Relaxed surfaces of TaMg2N3 (C2/m)

Miller indices refer to the conventional cell with roughly a = 5.3 Å, b = 9.2 Å, c = 5.3 Å, beta = 109.5°. A slab's termination, or an adsorbate's site, needn't be the most stable one. Unless it was free, the lattice is the bulk crystal's, which may come from another functional.

A (10-1) slab with H added as an adsorbate (1 H, 16 Mg, 24 N and 8 Ta atoms, net moment 0.6 μB), relaxed in r2SCAN with the first 24 atoms held:
49
Lattice="6.1652 0 0 0 9.2508 0 0 0 21.6288" pbc="T T F"
N 4.76 0 6.179
N 1.452 2.988 6.188
Mg 2.933 4.625 6.226
N 1.452 6.263 6.188
N 1.448 0 6.299
Mg 3.079 1.506 6.267
Mg 0.012 4.625 6.27
Mg 3.079 7.745 6.267
Ta 0.07 1.567 6.422
N 4.665 2.994 6.387
N 4.665 6.257 6.387
Ta 0.07 7.684 6.422
Mg 4.612 0 8.43
N 6.135 1.594 8.381
Ta 4.545 3.099 8.414
N 3.144 4.625 8.44
Ta 4.545 6.152 8.414
N 6.135 7.657 8.381
Mg 1.617 0 8.501
Mg 1.515 3.126 8.473
N 6.035 4.625 8.509
Mg 1.515 6.125 8.473
N 3.124 1.618 8.563
N 3.124 7.633 8.563
N 1.611 0.01 10.63
Mg 0.018 1.488 10.563
N 4.612 2.997 10.581
Mg 3.121 4.64 10.645
Mg 6.093 4.624 10.62
N 4.583 6.232 10.563
Mg 0.008 7.751 10.625
Ta 3.155 1.479 10.695
N 1.559 6.214 10.743
Ta 3.147 7.757 10.66
N 4.61 9.246 10.713
N 1.56 3.045 10.778
Ta 1.626 3.183 12.692
Ta 1.464 6.248 12.679
N 3.023 1.608 12.757
Mg 4.668 3.103 12.797
Mg 4.632 6.121 12.81
N 3.035 7.612 12.75
Mg 1.529 9.24 12.837
N 0.121 4.604 12.863
N 2.999 4.602 12.912
N 0.069 7.606 12.929
Mg 4.693 9.168 12.874
N 0.055 1.589 13.166
H 0.008 1.561 14.193

A (10-1) slab (16 Mg, 24 N and 8 Ta atoms), relaxed in r2SCAN with the first 24 atoms held:
48
Lattice="6.1652 0 0 0 9.2508 0 0 0 21.6288" pbc="T T F"
N 4.76 0 6.179
N 1.452 2.988 6.188
Mg 2.933 4.625 6.226
N 1.452 6.263 6.188
N 1.448 0 6.299
Mg 3.079 1.506 6.267
Mg 0.012 4.625 6.27
Mg 3.079 7.745 6.267
Ta 0.07 1.567 6.422
N 4.665 2.994 6.387
N 4.665 6.257 6.387
Ta 0.07 7.684 6.422
Mg 4.612 0 8.43
N 6.135 1.594 8.381
Ta 4.545 3.099 8.414
N 3.144 4.625 8.44
Ta 4.545 6.152 8.414
N 6.135 7.657 8.381
Mg 1.617 0 8.501
Mg 1.515 3.126 8.473
N 6.035 4.625 8.509
Mg 1.515 6.125 8.473
N 3.124 1.618 8.563
N 3.124 7.633 8.563
N 1.673 -0.001 10.621
N 4.585 3.008 10.567
Mg 6.092 4.625 10.628
N 4.585 6.243 10.566
N 4.565 -0.001 10.689
Mg 0.028 1.499 10.657
Ta 3.163 1.528 10.718
N 1.574 3.032 10.749
Mg 3.098 4.625 10.698
N 1.575 6.219 10.749
Ta 3.164 7.726 10.712
Mg 0.028 7.751 10.657
N 3.045 1.631 12.741
Ta 1.471 3.062 12.71
Ta 1.479 6.195 12.708
N 3.045 7.618 12.742
N 0.097 4.624 12.829
Mg 1.532 0.001 12.86
N 0.093 1.636 12.942
Mg 4.629 3.118 12.864
Mg 4.632 6.13 12.861
N 0.093 7.613 12.941
Mg 4.777 9.249 12.904
N 2.949 4.624 12.951

A (10-1) slab (16 Mg, 24 N and 8 Ta atoms), relaxed in HSE06+D4 with the first 24 atoms held:
48
Lattice="6.1652 0 0 0 9.2508 0 0 0 21.6288" pbc="T T F"
N 4.76 0 6.179
N 1.452 2.988 6.188
Mg 2.933 4.625 6.226
N 1.452 6.263 6.188
N 1.448 0 6.299
Mg 3.079 1.506 6.267
Mg 0.012 4.625 6.27
Mg 3.079 7.745 6.267
Ta 0.07 1.567 6.422
N 4.665 2.994 6.387
N 4.665 6.257 6.387
Ta 0.07 7.684 6.422
Mg 4.612 0 8.43
N 6.135 1.594 8.381
Ta 4.545 3.099 8.414
N 3.144 4.625 8.44
Ta 4.545 6.152 8.414
N 6.135 7.657 8.381
Mg 1.617 0 8.501
Mg 1.515 3.126 8.473
N 6.035 4.625 8.509
Mg 1.515 6.125 8.473
N 3.124 1.618 8.563
N 3.124 7.633 8.563
N 4.583 3.004 10.541
N 4.583 6.247 10.541
N 1.682 0 10.598
Mg 0.028 1.499 10.627
Mg 6.09 4.625 10.603
Mg 0.028 7.752 10.627
N 4.559 0 10.666
Ta 3.161 1.524 10.688
N 1.576 3.026 10.714
Mg 3.091 4.625 10.669
N 1.576 6.225 10.714
Ta 3.161 7.726 10.688
N 3.037 1.643 12.705
Ta 1.473 3.058 12.664
Ta 1.473 6.192 12.664
N 3.037 7.608 12.705
Mg 1.53 0 12.809
Mg 4.63 3.122 12.805
N 0.098 4.625 12.782
Mg 4.63 6.129 12.805
Mg 4.791 0 12.855
N 0.094 1.64 12.891
N 2.938 4.625 12.898
N 0.094 7.61 12.891

A (10-1) slab with H added as an adsorbate (1 H, 16 Mg, 24 N and 8 Ta atoms), relaxed in HSE06+D4 with the first 24 atoms held:
49
Lattice="6.1652 0 0 0 9.2508 0 0 0 21.6288" pbc="T T F"
N 4.76 0 6.179
N 1.452 2.988 6.188
Mg 2.933 4.625 6.226
N 1.452 6.263 6.188
N 1.448 0 6.299
Mg 3.079 1.506 6.267
Mg 0.012 4.625 6.27
Mg 3.079 7.745 6.267
Ta 0.07 1.567 6.422
N 4.665 2.994 6.387
N 4.665 6.257 6.387
Ta 0.07 7.684 6.422
Mg 4.612 0 8.43
N 6.135 1.594 8.381
Ta 4.545 3.099 8.414
N 3.144 4.625 8.44
Ta 4.545 6.152 8.414
N 6.135 7.657 8.381
Mg 1.617 0 8.501
Mg 1.515 3.126 8.473
N 6.035 4.625 8.509
Mg 1.515 6.125 8.473
N 3.124 1.618 8.563
N 3.124 7.633 8.563
Mg 0.015 1.485 10.543
N 4.612 2.995 10.549
N 4.583 6.233 10.534
N 1.611 0.01 10.61
Mg 3.121 4.642 10.618
Mg 6.093 4.624 10.596
Mg 0.008 7.753 10.596
Ta 3.145 7.77 10.637
Ta 3.148 1.465 10.666
N 1.56 3.04 10.741
N 1.56 6.217 10.709
N 4.613 9.247 10.687
Ta 1.624 3.179 12.642
Ta 1.464 6.249 12.633
N 3.019 1.62 12.717
Mg 4.668 3.102 12.737
N 3.034 7.605 12.712
N 0.126 4.601 12.81
Mg 4.633 6.119 12.751
Mg 1.53 9.239 12.793
Mg 4.712 9.163 12.83
N 2.987 4.602 12.857
N 0.074 7.6 12.884
N 0.057 1.592 13.12
H 0.006 1.574 14.144
